Relaxed structures: I41/amd Zr9S2(101) on Fm-3m Cu(110)

1 cell of Zr9S2(101) on 12 of Cu(110), with [010] along [1-10]; the film is strained by +3.2% and −0.6% in the plane and −1.0% along its normal. The learned potential PET-MAD placed the film on the substrate, for up to three pairs of terminations. DFT then relaxed up to 6 Å on each side of the interface, with the rest of the substrate held and the rest of the film rigid, and the same atoms of each slab alone.

The interface (120 Cu, 16 S and 72 Zr atoms), relaxed in r2SCAN+rVV10:
208
Lattice="-10.0957 0 0 -5.0479 -10.7081 0 0 0 43.2" pbc="T T F"
Cu -13.878 -8.925 7.225
Cu -11.354 -8.925 7.225
Cu -8.83 -8.925 7.225
Cu -6.306 -8.925 7.225
Cu -11.354 -5.356 7.225
Cu -8.83 -5.356 7.225
Cu -6.306 -5.356 7.225
Cu -3.782 -5.356 7.225
Cu -8.83 -1.787 7.225
Cu -6.306 -1.787 7.225
Cu -3.782 -1.787 7.225
Cu -1.258 -1.787 7.225
Cu -12.616 -7.141 8.361
Cu -10.092 -7.141 8.361
Cu -7.568 -7.141 8.361
Cu -5.044 -7.141 8.361
Cu -10.092 -3.571 8.361
Cu -7.568 -3.571 8.361
Cu -5.044 -3.571 8.361
Cu -2.52 -3.571 8.361
Cu -10.092 -0.002 8.361
Cu -7.568 -0.002 8.361
Cu -5.044 -0.002 8.361
Cu -2.52 -0.002 8.361
Cu -13.877 -8.923 9.658
Cu -11.353 -8.923 9.658
Cu -8.829 -8.923 9.658
Cu -6.305 -8.923 9.658
Cu -11.353 -5.354 9.658
Cu -8.829 -5.354 9.658
Cu -6.305 -5.354 9.658
Cu -3.781 -5.354 9.658
Cu -8.829 -1.784 9.658
Cu -6.305 -1.784 9.658
Cu -3.781 -1.784 9.658
Cu -1.257 -1.784 9.658
Cu -12.618 -7.139 10.893
Cu -10.094 -7.139 10.893
Cu -7.57 -7.139 10.893
Cu -5.046 -7.139 10.893
Cu -10.094 -3.57 10.893
Cu -7.57 -3.57 10.893
Cu -5.046 -3.57 10.893
Cu -2.523 -3.57 10.893
Cu -10.094 0 10.893
Cu -7.57 0 10.893
Cu -5.046 0 10.893
Cu -2.523 0 10.893
Cu -13.882 -8.924 12.131
Cu -11.358 -8.924 12.131
Cu -8.834 -8.924 12.131
Cu -6.31 -8.924 12.131
Cu -11.358 -5.354 12.131
Cu -8.834 -5.354 12.131
Cu -6.31 -5.354 12.131
Cu -3.786 -5.354 12.131
Cu -8.834 -1.785 12.131
Cu -6.31 -1.785 12.131
Cu -3.786 -1.785 12.131
Cu -1.262 -1.785 12.131
Cu -12.621 -10.706 13.344
Cu -10.091 -10.706 13.37
Cu -7.571 -10.701 13.428
Cu -5.053 -10.701 13.418
Cu -7.563 -7.151 13.417
Cu -12.632 -7.131 13.38
Cu -10.091 -7.136 13.373
Cu -5.058 -7.145 13.41
Cu -10.102 -3.568 13.396
Cu -7.57 -3.577 13.385
Cu -5.048 -3.577 13.402
Cu -2.524 -3.568 13.404
Cu -11.362 -8.894 14.601
Cu -11.366 -5.357 14.634
Cu -8.825 -5.362 14.648
Cu -8.848 -1.79 14.624
Cu -6.303 -1.8 14.627
Cu -3.778 -1.783 14.647
Cu -13.899 -8.909 14.662
Cu -8.819 -8.911 14.677
Cu -6.312 -8.944 14.728
Cu -6.306 -5.369 14.659
Cu -3.807 -5.354 14.675
Cu -1.266 -1.778 14.703
Cu -12.639 -10.687 15.743
Cu -10.087 -10.681 15.81
Cu -12.645 -7.116 15.877
Cu -10.081 -7.117 15.852
Cu -10.105 -3.599 15.899
Cu -7.572 -3.583 15.875
Cu -2.532 -3.593 15.916
Cu -7.55 -10.696 16.005
Cu -5.056 -10.703 15.977
Cu -7.549 -7.172 15.98
Cu -5.071 -7.187 15.956
Cu -5.044 -3.564 15.957
Cu -11.363 -8.832 17.067
Cu -6.269 -5.363 17.124
Cu -8.857 -1.83 17.113
Cu -6.316 -1.801 17.123
Cu -3.767 -1.799 17.137
Cu -11.364 -5.363 17.172
Cu -8.784 -5.392 17.16
Cu -3.855 -5.383 17.192
Cu -13.971 -8.896 17.262
Cu -8.758 -8.909 17.261
Cu -1.272 -1.88 17.279
Cu -6.343 -8.917 17.45
Cu -12.623 -10.667 18.054
Cu -10.102 -10.662 18.165
Cu -10.018 -7.177 18.302
Cu -7.38 -3.66 18.336
Cu -12.725 -7.127 18.363
Cu -9.919 -3.687 18.398
Cu -2.74 -3.696 18.392
Cu -5.124 -7.029 18.529
Cu -0.061 -0.096 18.513
Cu -7.52 -6.914 18.636
Cu -2.55 -0.153 18.603
Zr -4.998 -2.179 19.591
Cu -6.117 -5.092 19.762
Zr -8.177 -1.702 19.822
Zr -11.498 -9.201 19.885
Zr -11.26 -5.723 20.062
Zr -1.317 -2.542 20.191
Zr -8.903 -7.854 20.695
Zr -3.923 -7.746 20.75
Zr -8.7 -4.664 20.804
S -9.219 -10.438 20.874
Zr -3.713 -4.654 20.874
S -13.695 -10.258 21.133
Zr -6.371 -10.06 21.092
Zr -6.409 -6.915 21.908
Zr -6.387 -3.17 22.165
Zr -3.256 -1.72 22.192
Zr -9.598 -1.68 22.354
Zr -6.375 -0.197 22.361
Zr -11.49 -7.374 22.554
Zr -11.427 -4.273 23.069
Zr -8.621 -9.538 23.398
S -8.695 -3.793 23.449
Zr -14.269 -9.491 23.493
S -4.087 -3.782 23.46
Zr -8.919 -6.348 23.656
Zr -3.923 -6.321 23.703
Zr -1.374 -0.768 24.448
Zr -6.426 -4.709 24.78
Zr -7.821 -1.525 24.845
Zr -4.949 -1.515 24.817
Zr -6.402 -7.976 24.997
Zr -11.452 -9.387 25.254
S -13.754 -7.991 25.636
S -9.147 -7.994 25.631
Zr -11.443 -6.363 25.654
Zr -9.761 -3.674 25.9
Zr -3.038 -3.674 25.903
Zr -14.637 -10.238 26.512
Zr -8.262 -10.235 26.515
Zr -8.097 -6.075 27.127
Zr -4.713 -6.075 27.13
Zr -6.405 -3.388 27.378
S -8.703 -1.763 27.401
S -4.101 -1.764 27.401
Zr -6.401 -0.367 27.78
Zr -1.354 -1.777 28.047
Zr -12.884 -8.261 28.222
Zr -10.01 -8.263 28.225
Zr -11.45 -5.047 28.231
Zr -6.399 -9.074 28.649
Zr -8.923 -3.468 29.302
Zr -3.881 -3.471 29.299
S -9.153 -6 29.546
S -3.648 -6 29.546
Zr -9.11 -0.217 29.587
Zr -3.696 -0.224 29.589
Zr -6.404 -5.53 29.948
Zr -6.401 -2.527 30.745
Zr -11.451 -9.539 30.778
Zr -8.268 -8.024 30.838
Zr -4.536 -8.025 30.835
Zr -11.448 -6.499 30.888
Zr -1.359 -2.827 30.916
Zr -6.398 -10.559 31.873
S -13.753 -10.076 32.108
S -9.143 -10.075 32.111
Zr -8.696 -5.154 32.067
Zr -4.108 -5.153 32.066
Zr -8.967 -1.922 32.427
Zr -3.834 -1.92 32.436
Zr -6.402 -6.975 33.083
Zr -12.923 -7.801 33.406
Zr -9.98 -7.799 33.406
Zr -6.396 -0.334 33.384
Zr -11.453 -5 33.737
Zr -6.405 -3.658 33.675
S -9.097 -3.704 34.263
S -3.717 -3.707 34.264
Zr -1.344 -1.894 34.324
Zr -14.576 -10.124 34.569
Zr -8.321 -10.118 34.571
Zr -4.488 -5.952 35.158
Zr -8.313 -5.944 35.159
Zr -7.986 -1.77 35.569
Zr -4.818 -1.77 35.569
Zr -11.443 -9.668 35.928
S -13.582 -8.156 36.032
S -9.316 -8.152 36.03
Zr -11.45 -6.726 36.065

The strained slab of I41/amd Zr9S2(101) alone (16 S and 72 Zr atoms), relaxed in r2SCAN+rVV10:
88
Lattice="-10.0957 0 0 -5.0479 -10.7081 0 0 0 30.24" pbc="T T F"
Zr -11.418 -6.105 6.99
Zr -7.826 -1.891 7.014
Zr -4.982 -1.893 7.018
Zr -11.441 -9.381 7.265
Zr -11.44 -3.129 7.426
Zr -8.886 -7.735 7.872
Zr -3.891 -7.734 7.893
S -13.856 -10.36 7.986
S -9.04 -10.367 8.006
Zr -9.018 -4.685 8.171
Zr -3.765 -4.691 8.17
Zr -6.401 -9.986 8.542
Zr -9.582 -1.767 9.339
Zr -3.215 -1.777 9.344
Zr -6.406 -6.995 9.379
Zr -6.398 -3.229 9.38
Zr -11.44 -7.472 9.638
Zr -6.39 -0.293 9.555
Zr -11.45 -4.364 10.321
Zr -14.188 -9.537 10.572
Zr -8.701 -9.541 10.579
S -8.729 -3.773 10.713
S -4.073 -3.779 10.714
Zr -8.912 -6.34 10.922
Zr -3.889 -6.342 10.916
Zr -1.352 -0.724 11.59
Zr -6.403 -4.736 11.983
Zr -7.852 -1.534 12.019
Zr -4.945 -1.541 12.023
Zr -6.4 -8.024 12.2
Zr -11.449 -9.435 12.457
S -13.751 -8.039 12.839
S -9.144 -8.042 12.834
Zr -11.441 -6.411 12.857
Zr -9.758 -3.722 13.103
Zr -3.035 -3.721 13.106
Zr -14.634 -10.286 13.715
Zr -8.26 -10.283 13.718
Zr -8.095 -6.123 14.33
Zr -4.71 -6.123 14.333
Zr -6.403 -3.436 14.581
S -8.7 -1.811 14.604
S -4.098 -1.812 14.604
Zr -6.399 -0.415 14.983
Zr -1.352 -1.825 15.25
Zr -12.882 -8.309 15.425
Zr -10.007 -8.311 15.428
Zr -11.447 -5.095 15.434
Zr -6.397 -9.122 15.852
Zr -8.921 -3.516 16.505
Zr -3.878 -3.519 16.502
S -9.151 -6.048 16.749
S -3.646 -6.048 16.749
Zr -9.107 -0.265 16.79
Zr -3.693 -0.272 16.792
Zr -6.401 -5.578 17.151
Zr -6.398 -2.575 17.948
Zr -11.448 -9.587 17.981
Zr -8.266 -8.072 18.041
Zr -4.534 -8.073 18.038
Zr -11.445 -6.547 18.091
Zr -1.357 -2.875 18.119
Zr -6.396 -10.607 19.076
S -13.751 -10.124 19.311
S -9.14 -10.123 19.314
Zr -8.694 -5.202 19.27
Zr -4.105 -5.201 19.269
Zr -8.965 -1.97 19.63
Zr -3.831 -1.968 19.639
Zr -6.399 -7.023 20.286
Zr -12.92 -7.849 20.609
Zr -9.977 -7.847 20.609
Zr -6.394 -0.382 20.587
Zr -11.451 -5.048 20.94
Zr -6.403 -3.706 20.878
S -9.094 -3.752 21.466
S -3.715 -3.755 21.467
Zr -1.342 -1.942 21.527
Zr -14.573 -10.172 21.772
Zr -8.318 -10.166 21.773
Zr -8.31 -5.992 22.362
Zr -4.485 -6 22.361
Zr -7.984 -1.817 22.772
Zr -4.816 -1.818 22.772
Zr -11.44 -9.716 23.131
S -13.579 -8.204 23.235
S -9.313 -8.2 23.233
Zr -11.448 -6.774 23.268

The interface (120 Cu, 16 S and 72 Zr atoms), relaxed in r2SCAN+rVV10:
208
Lattice="-10.0957 0 0 -5.0479 -10.7081 0 0 0 43.2" pbc="T T F"
Cu -13.878 -8.925 7.163
Cu -11.354 -8.925 7.163
Cu -8.83 -8.925 7.163
Cu -6.306 -8.925 7.163
Cu -11.354 -5.356 7.163
Cu -8.83 -5.356 7.163
Cu -6.306 -5.356 7.163
Cu -3.782 -5.356 7.163
Cu -8.83 -1.787 7.163
Cu -6.306 -1.787 7.163
Cu -3.782 -1.787 7.163
Cu -1.258 -1.787 7.163
Cu -12.616 -7.141 8.299
Cu -10.092 -7.141 8.299
Cu -7.568 -7.141 8.299
Cu -5.044 -7.141 8.299
Cu -10.092 -3.571 8.299
Cu -7.568 -3.571 8.299
Cu -5.044 -3.571 8.299
Cu -2.52 -3.571 8.299
Cu -10.092 -0.002 8.299
Cu -7.568 -0.002 8.299
Cu -5.044 -0.002 8.299
Cu -2.52 -0.002 8.299
Cu -13.877 -8.923 9.596
Cu -11.353 -8.923 9.596
Cu -8.829 -8.923 9.596
Cu -6.305 -8.923 9.596
Cu -11.353 -5.354 9.596
Cu -8.829 -5.354 9.596
Cu -6.305 -5.354 9.596
Cu -3.781 -5.354 9.596
Cu -8.829 -1.784 9.596
Cu -6.305 -1.784 9.596
Cu -3.781 -1.784 9.596
Cu -1.257 -1.784 9.596
Cu -12.618 -7.139 10.831
Cu -10.094 -7.139 10.831
Cu -7.57 -7.139 10.831
Cu -5.046 -7.139 10.831
Cu -10.094 -3.57 10.831
Cu -7.57 -3.57 10.831
Cu -5.046 -3.57 10.831
Cu -2.523 -3.57 10.831
Cu -10.094 0 10.831
Cu -7.57 0 10.831
Cu -5.046 0 10.831
Cu -2.523 0 10.831
Cu -13.882 -8.924 12.069
Cu -11.358 -8.924 12.069
Cu -8.834 -8.924 12.069
Cu -6.31 -8.924 12.069
Cu -11.358 -5.354 12.069
Cu -8.834 -5.354 12.069
Cu -6.31 -5.354 12.069
Cu -3.786 -5.354 12.069
Cu -8.834 -1.785 12.069
Cu -6.31 -1.785 12.069
Cu -3.786 -1.785 12.069
Cu -1.262 -1.785 12.069
Cu -12.624 -7.12 13.336
Cu -10.1 -7.135 13.347
Cu -7.577 -7.118 13.338
Cu -5.053 -7.127 13.335
Cu -10.099 -3.578 13.336
Cu -7.563 -3.582 13.324
Cu -5.051 -3.573 13.346
Cu -2.539 -3.582 13.329
Cu -7.567 -0.005 13.336
Cu -5.049 0 13.327
Cu -2.533 -0.014 13.332
Cu -0.005 -0.012 13.303
Cu -13.888 -8.915 14.532
Cu -6.319 -8.911 14.539
Cu -11.368 -8.889 14.601
Cu -8.83 -8.891 14.594
Cu -6.303 -5.359 14.612
Cu -3.815 -5.368 14.608
Cu -11.368 -5.343 14.598
Cu -8.844 -5.348 14.598
Cu -8.825 -1.818 14.57
Cu -6.309 -1.801 14.604
Cu -3.806 -1.811 14.626
Cu -1.282 -1.835 14.586
Cu -10.107 -0.063 15.735
Cu -10.098 -10.661 15.782
Cu -7.557 -3.609 15.819
Cu -2.592 -3.629 15.833
Cu -7.549 -0.002 15.825
Cu -2.555 -0.035 15.808
Cu -12.629 -7.112 15.863
Cu -10.114 -7.055 15.879
Cu -7.573 -7.087 15.869
Cu -5.064 -7.144 15.905
Cu -10.105 -3.597 15.883
Cu -5.069 -3.592 15.916
Cu -13.869 -8.967 16.944
Cu -6.315 -8.982 16.954
Cu -8.784 -1.855 17.046
Cu -8.845 -8.757 17.096
Cu -1.413 -1.945 17.08
Cu -6.288 -1.733 17.129
Cu -11.357 -8.784 17.166
Cu -6.339 -5.396 17.189
Cu -3.812 -5.426 17.151
Cu -11.41 -5.302 17.181
Cu -8.827 -5.307 17.21
Cu -3.858 -1.784 17.219
Cu -10.208 -0.374 18.115
Cu -10.09 -10.572 18.162
Cu -7.646 -10.568 18.236
Cu -12.619 -10.618 18.317
Cu -7.491 -3.443 18.284
Cu -2.706 -3.582 18.371
Cu -7.335 -7.3 18.456
Cu -12.784 -7.199 18.459
Cu -10.128 -6.929 18.47
Cu -5.08 -3.769 18.478
Cu -10.131 -3.498 18.553
Cu -5.032 -6.288 19.151
Zr -4.963 -8.927 19.285
Zr -9.214 -8.858 19.953
Zr -5.648 -1.635 19.965
Zr -11.592 -5.243 20.093
Zr -8.164 -5.242 20.066
Zr -8.745 -1.653 20.116
Zr -1.856 -1.59 20.164
S -13.087 -9.953 20.591
S -6.825 -9.856 20.736
Zr -4.737 -4.759 21.223
Zr -13.23 -7.524 21.37
Zr -6.556 -7.444 21.449
S -7.202 -3.216 21.566
S -2.445 -3.397 21.76
Zr -9.901 -3.522 22.179
Zr -9.828 -6.799 22.257
Zr -14.985 -10.449 22.496
Zr -11.387 -9.951 22.488
Zr -4.717 -2.166 22.614
Zr -8.372 -9.939 22.662
Zr -7.272 -5.022 23.39
Zr -12.375 -5.136 23.502
S -12.12 -7.671 23.749
S -7.604 -7.581 23.82
Zr -7.729 -1.805 23.762
Zr -1.91 -1.838 23.84
Zr -4.808 -7.115 24.129
Zr -4.817 -4.163 24.984
Zr -4.819 -0.467 25.017
Zr -13.048 -9.661 25.074
Zr -6.684 -9.66 25.077
Zr -9.864 -8.135 25.127
Zr -9.871 -4.463 25.155
Zr -9.863 -1.454 25.955
Zr -12.575 -6.74 26.31
Zr -7.152 -6.745 26.311
S -7.111 -0.976 26.356
S -2.523 -0.975 26.357
Zr -7.343 -3.508 26.593
Zr -2.291 -3.504 26.603
Zr -4.822 -8.61 27.249
Zr -11.3 -9.419 27.675
Zr -8.431 -9.421 27.676
Zr -4.818 -1.921 27.672
Zr -4.818 -5.193 27.863
Zr -9.868 -6.603 28.12
S -12.17 -5.208 28.502
S -7.563 -5.21 28.497
Zr -9.859 -3.579 28.52
Zr -8.177 -0.891 28.766
Zr -1.454 -0.89 28.769
Zr -13.053 -7.454 29.378
Zr -6.679 -7.452 29.381
Zr -6.513 -3.291 29.992
Zr -3.129 -3.292 29.996
Zr -4.821 -0.605 30.244
S -12.166 -9.688 30.267
S -7.565 -9.689 30.267
Zr -9.865 -8.292 30.646
Zr -4.818 -9.702 30.913
Zr -11.315 -5.515 31.075
Zr -8.415 -5.517 31.079
Zr -9.863 -2.275 31.106
Zr -4.818 -6.365 31.581
Zr -7.288 -0.69 32.198
Zr -2.347 -0.693 32.196
S -7.597 -3.254 32.365
S -2.038 -3.255 32.364
Zr -12.606 -8.199 32.471
Zr -7.129 -8.199 32.471
Zr -4.82 -2.835 32.699
Zr -9.867 -6.829 33.6
Zr -9.863 -3.872 33.734
Zr -6.696 -5.248 33.775
Zr -2.945 -5.249 33.767
Zr -9.863 -0.074 33.825
Zr -4.815 -0.332 34.26
Zr -4.815 -7.748 34.55
Zr -7.331 -2.378 34.847
Zr -2.315 -2.379 34.843
S -12.158 -7.398 34.979
S -7.578 -7.397 34.977
Zr -12.465 -9.924 35.136
Zr -7.266 -9.919 35.14
Zr -4.817 -3.518 35.646
Zr -9.864 -8.132 36.134
Zr -11.267 -5.242 36.105
Zr -8.473 -5.249 36.112

The strained slab of I41/amd Zr9S2(101) alone (16 S and 72 Zr atoms), relaxed in r2SCAN+rVV10:
88
Lattice="-10.0957 0 0 -5.0479 -10.7081 0 0 0 30.24" pbc="T T F"
S -12.152 -9.602 6.946
S -7.692 -9.602 6.945
Zr -4.875 -0.293 7.049
Zr -9.918 -8.037 7.118
Zr -4.874 -9.525 7.153
Zr -11.501 -5.253 7.45
Zr -8.339 -5.251 7.447
Zr -8.106 -1.184 7.841
Zr -1.63 -1.177 7.831
Zr -13.033 -7.54 8.439
Zr -6.805 -7.538 8.437
Zr -4.88 -5.091 8.572
S -7.255 -3.347 8.82
S -2.483 -3.337 8.817
Zr -4.867 -2.066 9.397
Zr -9.92 -3.448 9.487
Zr -11.425 -9.926 9.589
Zr -8.404 -9.931 9.59
Zr -9.918 -6.679 9.667
Zr -14.969 -10.606 9.94
Zr -7.332 -5.099 10.647
Zr -2.408 -5.096 10.638
S -12.233 -7.67 10.929
S -7.6 -7.669 10.928
Zr -7.687 -1.862 10.994
Zr -2.055 -1.863 10.996
Zr -4.868 -7.183 11.157
Zr -4.872 -4.209 12.138
Zr -13.103 -9.707 12.228
Zr -6.739 -9.706 12.23
Zr -4.874 -0.513 12.17
Zr -9.919 -8.181 12.281
Zr -9.926 -4.509 12.309
Zr -9.918 -1.5 13.108
Zr -12.63 -6.786 13.464
Zr -7.207 -6.79 13.464
S -7.166 -1.022 13.509
S -2.578 -1.021 13.51
Zr -7.398 -3.554 13.747
Zr -2.346 -3.55 13.756
Zr -4.877 -8.656 14.402
Zr -11.355 -9.465 14.829
Zr -8.486 -9.466 14.83
Zr -4.873 -1.967 14.825
Zr -4.873 -5.239 15.016
Zr -9.923 -6.649 15.274
S -12.225 -5.254 15.655
S -7.618 -5.256 15.651
Zr -9.915 -3.625 15.673
Zr -8.232 -0.937 15.919
Zr -1.509 -0.936 15.922
Zr -13.108 -7.5 16.531
Zr -6.734 -7.498 16.534
Zr -6.568 -3.337 17.146
Zr -3.184 -3.337 17.149
S -12.222 -9.734 17.42
S -7.62 -9.735 17.42
Zr -4.876 -0.651 17.397
Zr -9.92 -8.338 17.799
Zr -4.873 -9.748 18.066
Zr -11.37 -5.561 18.228
Zr -8.47 -5.562 18.232
Zr -9.918 -2.32 18.26
Zr -4.873 -6.411 18.734
Zr -2.402 -0.739 19.35
Zr -7.343 -0.736 19.351
S -7.652 -3.3 19.518
S -2.093 -3.3 19.518
Zr -12.661 -8.245 19.624
Zr -7.184 -8.245 19.625
Zr -4.875 -2.881 19.852
Zr -9.922 -6.875 20.753
Zr -6.752 -5.294 20.928
Zr -3 -5.295 20.921
Zr -9.918 -3.918 20.887
Zr -9.918 -0.12 20.978
Zr -4.87 -0.378 21.414
Zr -4.87 -7.794 21.703
Zr -7.386 -2.424 22
Zr -2.37 -2.425 21.997
S -12.214 -7.444 22.132
S -7.633 -7.443 22.13
Zr -12.52 -9.97 22.29
Zr -7.321 -9.965 22.294
Zr -4.872 -3.564 22.8
Zr -9.919 -8.178 23.287
Zr -11.322 -5.288 23.259
Zr -8.528 -5.295 23.265

The interface (120 Cu, 16 S and 72 Zr atoms), relaxed in r2SCAN+rVV10:
208
Lattice="-10.0957 0 0 -5.0479 -10.7081 0 0 0 43.2" pbc="T T F"
Cu -13.878 -8.925 7.219
Cu -11.354 -8.925 7.219
Cu -8.83 -8.925 7.219
Cu -6.306 -8.925 7.219
Cu -11.354 -5.356 7.219
Cu -8.83 -5.356 7.219
Cu -6.306 -5.356 7.219
Cu -3.782 -5.356 7.219
Cu -8.83 -1.787 7.219
Cu -6.306 -1.787 7.219
Cu -3.782 -1.787 7.219
Cu -1.258 -1.787 7.219
Cu -12.616 -7.141 8.354
Cu -10.092 -7.141 8.354
Cu -7.568 -7.141 8.354
Cu -5.044 -7.141 8.354
Cu -10.092 -3.571 8.354
Cu -7.568 -3.571 8.354
Cu -5.044 -3.571 8.354
Cu -2.52 -3.571 8.354
Cu -10.092 -0.002 8.354
Cu -7.568 -0.002 8.354
Cu -5.044 -0.002 8.354
Cu -2.52 -0.002 8.354
Cu -13.877 -8.923 9.651
Cu -11.353 -8.923 9.651
Cu -8.829 -8.923 9.651
Cu -6.305 -8.923 9.651
Cu -11.353 -5.354 9.651
Cu -8.829 -5.354 9.651
Cu -6.305 -5.354 9.651
Cu -3.781 -5.354 9.651
Cu -8.829 -1.784 9.651
Cu -6.305 -1.784 9.651
Cu -3.781 -1.784 9.651
Cu -1.257 -1.784 9.651
Cu -12.618 -7.139 10.886
Cu -10.094 -7.139 10.886
Cu -7.57 -7.139 10.886
Cu -5.046 -7.139 10.886
Cu -10.094 -3.57 10.886
Cu -7.57 -3.57 10.886
Cu -5.046 -3.57 10.886
Cu -2.523 -3.57 10.886
Cu -10.094 0 10.886
Cu -7.57 0 10.886
Cu -5.046 0 10.886
Cu -2.523 0 10.886
Cu -13.882 -8.924 12.124
Cu -11.358 -8.924 12.124
Cu -8.834 -8.924 12.124
Cu -6.31 -8.924 12.124
Cu -11.358 -5.354 12.124
Cu -8.834 -5.354 12.124
Cu -6.31 -5.354 12.124
Cu -3.786 -5.354 12.124
Cu -8.834 -1.785 12.124
Cu -6.31 -1.785 12.124
Cu -3.786 -1.785 12.124
Cu -1.262 -1.785 12.124
Cu -7.574 -3.59 13.321
Cu -12.619 -10.681 13.351
Cu -10.085 -10.68 13.393
Cu -7.57 -10.686 13.415
Cu -5.058 -10.682 13.392
Cu -7.572 -7.168 13.398
Cu -12.622 -7.128 13.399
Cu -10.095 -7.149 13.388
Cu -5.052 -7.149 13.391
Cu -10.1 -3.594 13.382
Cu -5.05 -3.594 13.387
Cu -2.526 -3.59 13.435
Cu -13.886 -8.881 14.648
Cu -11.355 -8.874 14.649
Cu -8.831 -5.423 14.647
Cu -8.848 -1.756 14.568
Cu -6.299 -1.756 14.573
Cu -3.781 -1.78 14.642
Cu -1.272 -1.784 14.638
Cu -8.826 -8.908 14.704
Cu -6.315 -8.917 14.708
Cu -11.359 -5.402 14.695
Cu -6.317 -5.424 14.652
Cu -3.794 -5.398 14.7
Cu -7.572 -3.581 15.68
Cu -12.62 -10.626 15.781
Cu -10.097 -3.614 15.831
Cu -5.061 -3.603 15.844
Cu -5.067 -10.659 15.912
Cu -10.079 -10.636 15.906
Cu -10.077 -7.158 15.948
Cu -5.064 -7.161 15.943
Cu -7.572 -10.684 15.976
Cu -7.566 -7.232 15.995
Cu -12.622 -7.124 15.995
Cu -2.531 -3.67 15.988
Cu -8.832 -1.71 16.986
Cu -6.3 -1.683 16.993
Cu -3.742 -1.806 17.086
Cu -1.313 -1.838 17.083
Cu -13.938 -8.859 17.205
Cu -11.312 -8.836 17.223
Cu -8.812 -5.406 17.185
Cu -6.309 -5.396 17.201
Cu -8.818 -9.072 17.449
Cu -11.376 -5.415 17.354
Cu -3.757 -5.404 17.363
Cu -6.327 -9.102 17.463
Cu -7.544 -3.443 17.941
Cu -12.629 -10.56 18.163
Cu -10.079 -3.522 18.187
Cu -5.017 -3.485 18.2
Cu -5.145 -7.151 18.444
Cu -7.558 -7.245 18.489
Cu -9.99 -7.134 18.485
Cu -10.162 -0.336 18.456
Cu -5.003 -0.269 18.453
Cu -2.536 -3.49 18.65
Cu -12.652 -7.213 18.776
Cu -2.538 -0.4 18.771
Zr -7.713 -4.967 19.924
Zr -7.702 -1.648 19.921
Zr -14.308 -9.277 20.074
Zr -11.088 -9.283 20.09
S -5.718 -3.237 20.216
Zr -11.055 -5.378 20.344
Zr -4.258 -5.343 20.341
S -9.704 -3.217 20.275
Zr -7.69 -9.122 20.594
Zr -4.355 -1.167 21.074
Zr -0.858 -1.117 21.112
S -10.014 -7.401 21.566
S -5.247 -7.372 21.57
Zr -12.692 -7.569 22.177
Zr -7.635 -6.506 22.442
Zr -7.661 -0.1 22.386
Zr -9.09 -3.416 22.63
Zr -6.202 -3.419 22.607
Zr -2.603 -4.023 22.68
Zr -10.037 -9.232 23.281
Zr -5.276 -9.223 23.26
S -9.979 -1.065 23.632
S -5.315 -1.074 23.614
Zr -10.499 -5.989 23.742
Zr -4.78 -5.987 23.751
Zr -2.602 -0.628 23.945
Zr -7.645 -8.338 24.971
Zr -7.643 -4.695 25.008
Zr -10.828 -3.104 24.99
Zr -4.465 -3.103 24.993
Zr -7.644 -1.578 25.043
Zr -12.699 -8.614 25.071
Zr -12.691 -5.605 25.871
Zr -4.933 -0.188 26.226
Zr -0.26 -0.183 26.226
S -9.939 -5.127 26.271
S -5.352 -5.126 26.273
Zr -10.171 -7.659 26.509
Zr -5.12 -7.655 26.519
Zr -2.602 -2.053 27.165
Zr -7.646 -6.072 27.587
Zr -9.081 -2.862 27.591
Zr -6.212 -2.863 27.592
Zr -7.647 -9.344 27.779
Zr -7.648 -0.046 28.036
S -10.391 -9.361 28.413
S -4.902 -9.359 28.418
Zr -12.688 -7.73 28.436
Zr -11.005 -5.042 28.682
Zr -4.282 -5.041 28.685
Zr -4.459 -0.895 29.297
Zr -0.738 -0.897 29.294
Zr -9.341 -7.442 29.908
Zr -5.957 -7.443 29.912
Zr -7.65 -4.756 30.16
S -9.947 -3.131 30.183
S -5.345 -3.132 30.183
Zr -7.645 -1.735 30.562
Zr -2.599 -3.145 30.829
Zr -14.129 -9.629 31.004
Zr -11.254 -9.631 31.007
Zr -12.694 -6.415 31.013
Zr -7.645 -10.481 31.493
Zr -10.179 -4.842 32.076
Zr -5.112 -4.844 32.075
S -10.402 -7.384 32.311
S -4.891 -7.385 32.311
Zr -10.406 -1.625 32.392
Zr -4.887 -1.626 32.392
Zr -7.647 -6.88 32.765
Zr -7.647 -3.738 33.326
Zr -7.645 -0.31 33.527
Zr -9.558 -9.42 33.67
Zr -5.737 -9.422 33.665
Zr -12.691 -8.024 33.654
Zr -2.595 -4.171 33.74
Zr -2.595 -1.141 34.498
Zr -5.153 -6.551 34.832
Zr -10.141 -6.546 34.833
S -5.332 -0.826 34.949
Zr -10.108 -3.368 34.981
Zr -5.185 -3.367 34.983
S -9.962 -0.825 34.951
Zr -7.645 -8.131 35.627
Zr -7.645 -5.217 35.806
Zr -14.071 -9.38 36.047
Zr -11.315 -9.382 36.05
Zr -7.643 -1.615 36.07
